Relaxed surfaces of TaGe2 (P6222)

Miller indices refer to the conventional cell with roughly a = 4.9 Å, c = 6.7 Å. A slab's termination, or an adsorbate's site, needn't be the most stable one. Unless it was free, the lattice is the bulk crystal's, which may come from another functional.

A (11-21) slab with Cl added as an adsorbate (ClGe24Ta12), relaxed in r2SCAN with the first 18 atoms held:
37
Lattice="8.3777 0 0 3.9544 7.3857 0 0 0 22.7163" pbc="T T F"
Ge 7.952 5.664 6.155
Ge 2.409 0.704 6.296
Ge 4.842 5.965 6.426
Ge 7.46 1.347 6.489
Ta 9.446 3.141 6.554
Ge 3.711 2.918 6.722
Ta 6.261 3.707 6.747
Ge 10.498 5.456 6.854
Ta 5.051 0.503 7.146
Ge 1.1 1.392 8.511
Ge 7.953 4.022 8.644
Ta 6.517 6.419 8.618
Ge 4.673 4.473 8.797
Ta 11.576 6.904 8.757
Ge 6.208 2.05 8.973
Ta 2.126 3.788 9.231
Ge 3.652 1.441 9.295
Ge 9.072 6.291 9.366
Ge 6.481 4.714 10.838
Ta 7.996 2.261 10.907
Ge 4.927 7.22 10.919
Ge 3.164 5.246 11.245
Ge 6.188 0.359 11.405
Ta 4.741 2.817 11.456
Ge 8.976 4.596 11.632
Ta 7.554 7.034 11.588
Ge 2.19 2.088 11.745
Ta 5.109 5.531 13.041
Ge 6.592 3.088 13.313
Ge 8.042 0.477 13.414
Ta 10.076 6.007 13.461
Ge 3.23 3.799 13.712
Ge 4.795 0.956 13.759
Ge 2.236 0.539 13.91
Ta 9.082 2.882 13.975
Ge 7.553 5.509 14.053
Cl 8.906 2.829 16.275
